Relaxed crystal structures

BaCaV2O7 (P21/c), relaxed in r2SCAN+U:
{"group": "P2_1/n", "cell": {"a": 5.601, "b": 9.335, "c": 13.677, "beta": 90.75}, "sites": [["Ba", "4e", 0.2826, 0.285, 0.287], ["Ca", "4e", 0.8216, 0.1273, 0.0893], ["V", "4e", 0.7526, 0.496, 0.2047], ["V", "4e", 0.2612, 0.2531, 0.9789], ["O", "4e", 0.7194, 0.3188, 0.1897], ["O", "4e", 0.5797, 0.3833, 0.4413], ["O", "4e", 1.0031, 0.0531, 0.2439], ["O", "4e", 0.6798, 0.0976, 0.4031], ["O", "4e", 0.5321, 0.026, 0.2108], ["O", "4e", 0.0517, 0.2923, 0.4697], ["O", "4e", 0.1786, 0.2808, 0.0941]]}

Rb2SrV4O12 (P4/nbm), relaxed in r2SCAN+U:
{"group": "P4/nbm", "origin": 2, "cell": {"a": 11.063, "c": 5.492}, "sites": [["Rb", "4e", 0, 0, 0], ["Sr", "2a", 0.25, 0.25, 0], ["V", "8l", 0.5282, 0.25, 0.5], ["O", "8m", 0.1217, 0.8783, 0.4318], ["O", "16n", 0.0559, 0.2205, 0.261]]}

CaV3O8 (C2/m), relaxed in r2SCAN+U:
{"group": "C2/m", "cell": {"a": 8.387, "b": 5.614, "c": 6.78, "beta": 90.91}, "sites": [["Ca", "2a", 0, 0, 0], ["V", "2c", 0, 0, 0.5], ["V", "4i", 0.3629, 0, 0.726], ["O", "4i", 0.2172, 0, 0.5434], ["O", "4i", 0.2794, 0, 0.9427], ["O", "8j", 0.0237, 0.2402, 0.2903]]}

CaV3O8 (P21/m), relaxed in r2SCAN+U:
{"group": "P2_1/m", "cell": {"a": 7.102, "b": 3.692, "c": 11.945, "beta": 105.71}, "sites": [["Ca", "2e", 0.4616, 0.25, 0.7018], ["V", "2e", 0.8533, 0.25, 0.539], ["V", "2e", 0.2422, 0.25, 0.0921], ["V", "2e", 0.0198, 0.25, 0.8074], ["O", "2e", 0.0774, 0.25, 0.4651], ["O", "2e", 0.7976, 0.25, 0.892], ["O", "2e", 0.7734, 0.25, 0.6608], ["O", "2e", 0.4721, 0.25, 0.1778], ["O", "2e", 0.6496, 0.25, 0.4321], ["O", "2e", 0.2258, 0.25, 0.9482], ["O", "2e", 0.1432, 0.25, 0.708], ["O", "2e", 1.0376, 0.25, 0.1662]]}
